Relaxed structures from a DFT study of SiMe3(NMe2) adsorbed on bare cubic TaN(100), distorted

They can include metastable forms and reference structures, such as a clean host or a free molecule. Learned potentials proposed many of the starting structures, and made any amorphous part.

A slab (C5H15N49SiTa48), relaxed in rev-vdW-DF2 with the first 32 atoms held:
118
Lattice="12.4534 0 0 0 12.4534 0 0 0 26.0936" pbc="T T F"
N 0 0 5.018
N 3.113 0 5.018
N 6.226 0 5.018
N 9.339 0 5.018
Ta 1.557 1.557 5.018
Ta 4.67 1.557 5.018
Ta 7.783 1.557 5.018
Ta 10.897 1.557 5.018
N 0 3.113 5.018
N 3.113 3.113 5.018
N 6.226 3.113 5.018
N 9.339 3.113 5.018
Ta 1.557 4.67 5.018
Ta 4.67 4.67 5.018
Ta 7.783 4.67 5.018
Ta 10.897 4.67 5.018
N 0 6.226 5.018
N 3.113 6.226 5.018
N 6.226 6.226 5.018
N 9.339 6.226 5.018
Ta 1.557 7.783 5.018
Ta 4.67 7.783 5.018
Ta 7.783 7.783 5.018
Ta 10.897 7.783 5.018
N 0 9.339 5.018
N 3.113 9.339 5.018
N 6.226 9.339 5.018
N 9.339 9.339 5.018
Ta 1.557 10.897 5.018
Ta 4.67 10.897 5.018
Ta 7.783 10.897 5.018
Ta 10.897 10.897 5.018
N 4.675 1.374 7.13
N 10.862 1.394 7.141
N 1.565 4.476 7.139
N 4.65 4.806 7.133
N 10.885 4.838 7.149
N 10.884 7.597 7.145
N 4.675 11.075 7.143
N 10.869 11.056 7.142
Ta 9.185 0.002 7.18
N 1.572 1.711 7.166
N 7.795 1.735 7.159
Ta 3.281 3.098 7.155
Ta 9.504 3.118 7.173
Ta 12.327 3.1 7.228
N 7.779 4.503 7.188
Ta 2.977 6.199 7.198
Ta 6.279 6.212 7.242
Ta 9.177 6.218 7.176
N 4.621 7.642 7.161
N 1.588 7.953 7.17
N 7.806 7.954 7.153
Ta 6.114 9.335 7.24
Ta 9.53 9.331 7.166
Ta 12.337 9.338 7.228
Ta 3.27 9.37 7.169
N 1.562 10.728 7.181
N 7.819 10.708 7.153
Ta 0.091 12.45 7.247
Ta 2.966 12.443 7.165
Ta 6.089 3.128 7.289
Ta 0.111 6.221 7.261
Ta 6.355 12.448 7.264
Ta 1.414 1.446 9.285
Ta 7.712 1.487 9.27
Ta 10.979 1.482 9.262
Ta 4.741 1.588 9.255
N 3.094 3.102 9.306
Ta 1.487 4.748 9.26
Ta 10.981 4.694 9.26
Ta 7.674 4.771 9.301
Ta 1.484 7.714 9.276
Ta 4.809 7.694 9.292
Ta 7.718 7.731 9.27
Ta 10.998 7.752 9.256
Ta 4.746 10.856 9.257
Ta 1.425 10.99 9.292
Ta 7.697 10.956 9.266
Ta 10.985 10.953 9.263
N 9.349 3.131 9.372
N 3.151 9.308 9.364
N 9.364 9.336 9.366
N 3.092 12.446 9.425
Ta 4.722 4.667 9.483
N 3.111 6.243 9.469
N 9.347 6.224 9.46
N 9.323 12.443 9.492
N 0.013 3.107 9.576
N 6.305 3.104 9.603
N 0.025 9.337 9.602
N 6.26 9.339 9.626
N 6.179 12.449 9.709
N 12.431 6.225 9.774
N 12.421 12.447 9.925
N 6.341 6.33 10.329
H 4.115 2.149 11.519
N 4.357 4.298 11.541
H 2.199 4.278 11.588
H 8.852 7.989 11.609
H 2.982 5.853 11.95
H 5.747 2.76 11.969
C 4.677 2.99 12.054
C 3.102 4.77 12.077
Si 6.725 6.539 12.062
H 7.46 8.974 12.143
H 8.591 4.864 12.172
C 7.946 7.991 12.242
H 4.577 7.697 12.64
H 7.052 4.118 12.688
C 7.648 5.038 12.721
H 4.375 2.869 13.112
H 2.993 4.528 13.152
C 5.289 7.038 13.165
H 8.332 7.916 13.275
H 4.735 6.172 13.545
H 7.929 5.22 13.772
H 5.682 7.607 14.023

A slab (C5H15N49SiTa48), relaxed in vdW-DF2 with the first 32 atoms held:
118
Lattice="12.7711 0 0 0 12.7711 0 0 0 26.7592" pbc="T T F"
N 0 0 5.146
N 3.193 0 5.146
N 6.385 0 5.146
N 9.578 0 5.146
Ta 1.596 1.596 5.146
Ta 4.789 1.596 5.146
Ta 7.981 1.596 5.146
Ta 11.175 1.596 5.146
N 0 3.193 5.146
N 3.193 3.193 5.146
N 6.385 3.193 5.146
N 9.578 3.193 5.146
Ta 1.596 4.789 5.146
Ta 4.789 4.789 5.146
Ta 7.981 4.789 5.146
Ta 11.175 4.789 5.146
N 0 6.385 5.146
N 3.193 6.385 5.146
N 6.385 6.385 5.146
N 9.578 6.385 5.146
Ta 1.596 7.981 5.146
Ta 4.789 7.981 5.146
Ta 7.981 7.981 5.146
Ta 11.175 7.981 5.146
N 0 9.578 5.146
N 3.193 9.578 5.146
N 6.385 9.578 5.146
N 9.578 9.578 5.146
Ta 1.596 11.175 5.146
Ta 4.789 11.175 5.146
Ta 7.981 11.175 5.146
Ta 11.175 11.175 5.146
N 4.734 1.381 7.307
N 1.647 1.779 7.312
Ta 3.429 3.189 7.34
N 1.649 4.619 7.314
N 11.323 4.926 7.323
N 4.77 4.961 7.288
Ta 9.536 6.199 7.347
N 8.06 8.041 7.31
N 1.676 8.199 7.322
Ta 9.764 9.625 7.298
N 1.653 11.008 7.329
N 4.741 11.339 7.321
Ta 9.422 12.756 7.323
Ta 0.144 0.02 7.408
Ta 2.945 0.012 7.37
N 11.114 1.521 7.365
N 8 1.77 7.361
Ta 9.631 3.351 7.359
N 7.865 4.65 7.352
Ta 0.221 6.415 7.403
Ta 3.003 6.398 7.402
N 4.76 7.805 7.37
N 11.154 7.807 7.36
Ta 3.444 9.56 7.379
Ta 6.235 9.554 7.425
N 8.015 10.971 7.385
N 11.166 11.387 7.393
Ta 6.196 3.195 7.451
Ta 12.718 3.188 7.517
Ta 12.716 9.592 7.469
Ta 6.464 12.744 7.473
Ta 6.414 6.337 7.571
Ta 4.923 1.458 9.5
Ta 7.83 1.537 9.534
Ta 1.398 1.689 9.543
Ta 11.27 1.712 9.538
Ta 11.21 4.632 9.549
Ta 1.358 4.683 9.546
Ta 8.036 7.994 9.475
Ta 1.512 8.114 9.527
Ta 11.392 8.092 9.533
Ta 1.467 11.076 9.533
Ta 4.941 11.268 9.538
N 9.532 0.022 9.6
N 3.126 3.126 9.552
N 9.55 3.162 9.618
N 3.244 6.363 9.614
N 9.609 6.365 9.596
Ta 5.172 7.767 9.615
N 3.198 9.618 9.572
N 9.672 9.567 9.606
Ta 11.345 11.016 9.554
Ta 7.845 11.387 9.57
N 3.181 12.753 9.578
Ta 7.722 5.107 9.679
N 12.711 0.001 9.811
N 6.402 3.244 9.821
Ta 4.62 4.657 9.838
N 12.752 6.377 9.788
N 6.48 9.621 9.781
N 6.372 0.011 10.286
N 12.727 3.19 10.264
N 0.054 9.573 10.277
N 6.902 6.811 10.869
N 4.414 4.503 11.879
H 5.534 2.723 12.2
H 3.297 6.287 12.184
H 8.85 9.055 12.436
H 3.784 2.567 12.525
C 4.659 3.237 12.599
Si 7.176 7.137 12.606
H 9.679 7.498 12.581
C 3.498 5.341 12.682
H 2.536 4.829 12.849
H 5.828 9.232 12.825
C 8.808 8.072 12.914
H 4.793 7.83 13.127
H 8.129 4.901 13.2
C 5.791 8.241 13.29
H 6.407 4.947 13.578
C 7.324 5.531 13.596
H 4.836 3.418 13.665
H 3.932 5.546 13.669
H 8.914 8.232 13.993
H 5.918 8.38 14.369
H 7.569 5.758 14.639
